Relaxed crystal structures

KY3F10 (Fm-3m), relaxed in r2SCAN:
{"group": "Fm-3m", "cell": {"a": 11.54}, "sites": [["K", "8c", 0.25, 0.25, 0.25], ["Y", "24e", 0.2599, 0, 0], ["F", "32f", 0.3879, 0.3879, 0.3879], ["F", "48h", 0, 0.1659, 0.1659]]}

Ba4Y3F17 (P1), relaxed in r2SCAN:
{"group": "P1", "cell": {"a": 9.262, "b": 9.298, "c": 9.364, "alpha": 72.77, "beta": 72.89, "gamma": 73.03}, "sites": [["Ba", "1a", 0, 0, 0], ["Ba", "1a", 0.0436, 0.6224, 0.789], ["Ba", "1a", 0.1986, 0.946, 0.3699], ["Ba", "1a", 0.2551, 0.5731, 0.1712], ["Ba", "1a", 0.3695, 0.2018, 0.939], ["Ba", "1a", 0.4236, 0.8373, 0.7432], ["Ba", "1a", 0.5767, 0.1554, 0.326], ["Ba", "1a", 0.6225, 0.779, 0.1058], ["Y", "1a", 0.1273, 0.2757, 0.5906], ["Y", "1a", 0.4718, 0.4955, 0.5247], ["Y", "1a", 0.705, 0.4159, 0.8915], ["Y", "1a", 0.7896, 0.0673, 0.6622], ["Y", "1a", 0.8437, 0.7265, 0.4475], ["Y", "1a", 0.9232, 0.3529, 0.2218], ["F", "1a", 0.039, 0.0512, 0.6573], ["F", "1a", 0.0485, 0.8048, 0.2736], ["F", "1a", 0.0491, 0.5386, 0.5106], ["F", "1a", 0.0967, 0.1518, 0.1366], ["F", "1a", 0.1168, 0.2898, 0.3486], ["F", "1a", 0.1276, 0.4352, 0.0421], ["F", "1a", 0.1735, 0.7457, 0.9197], ["F", "1a", 0.2275, 0.1089, 0.7898], ["F", "1a", 0.2672, 0.3992, 0.6938], ["F", "1a", 0.2998, 0.7039, 0.603], ["F", "1a", 0.3184, 0.8872, 0.0508], ["F", "1a", 0.3258, 0.0735, 0.5096], ["F", "1a", 0.3481, 0.3783, 0.4202], ["F", "1a", 0.3964, 0.6702, 0.3207], ["F", "1a", 0.451, 0.0286, 0.1944], ["F", "1a", 0.4951, 0.3423, 0.0712], ["F", "1a", 0.5226, 0.4668, 0.7549], ["F", "1a", 0.5317, 0.6217, 0.9676], ["F", "1a", 0.574, 0.2377, 0.6006], ["F", "1a", 0.5813, 0.9778, 0.8302], ["F", "1a", 0.6162, 0.6732, 0.4708], ["F", "1a", 0.6628, 0.4302, 0.322], ["F", "1a", 0.6738, 0.9295, 0.5449], ["F", "1a", 0.723, 0.1769, 0.8693], ["F", "1a", 0.7639, 0.8993, 0.2404], ["F", "1a", 0.7685, 0.621, 0.7062], ["F", "1a", 0.8013, 0.2491, 0.1015], ["F", "1a", 0.8202, 0.5263, 0.0184], ["F", "1a", 0.862, 0.3116, 0.5866], ["F", "1a", 0.8573, 0.8729, 0.8736], ["F", "1a", 0.8661, 0.138, 0.3981], ["F", "1a", 0.9058, 0.5812, 0.2691], ["F", "1a", 0.9493, 0.8458, 0.5659], ["F", "1a", 0.9679, 0.3373, 0.8117]]}

SrYF5 (C2/c), relaxed in r2SCAN:
{"group": "C2/c", "cell": {"a": 4.289, "b": 15.66, "c": 5.673, "beta": 93.2}, "sites": [["Sr", "4e", 0, 0.1766, 0.25], ["Y", "4e", 0, 0.4239, 0.25], ["F", "4e", 0, 0.8757, 0.25], ["F", "8f", 0.0081, 0.3106, 0.0007], ["F", "8f", 0.2354, 0.4617, 0.6028]]}

CsY2F7 (Cmmm), relaxed in r2SCAN:
{"group": "Cmmm", "cell": {"a": 6.999, "b": 11.541, "c": 4.389}, "sites": [["Cs", "2a", 0, 0, 0], ["Y", "4j", 0, 0.3083, 0.5], ["F", "2c", 0.5, 0, 0.5], ["F", "4i", 0, 0.2991, 0], ["F", "8q", 0.1888, 0.1486, 0.5]]}
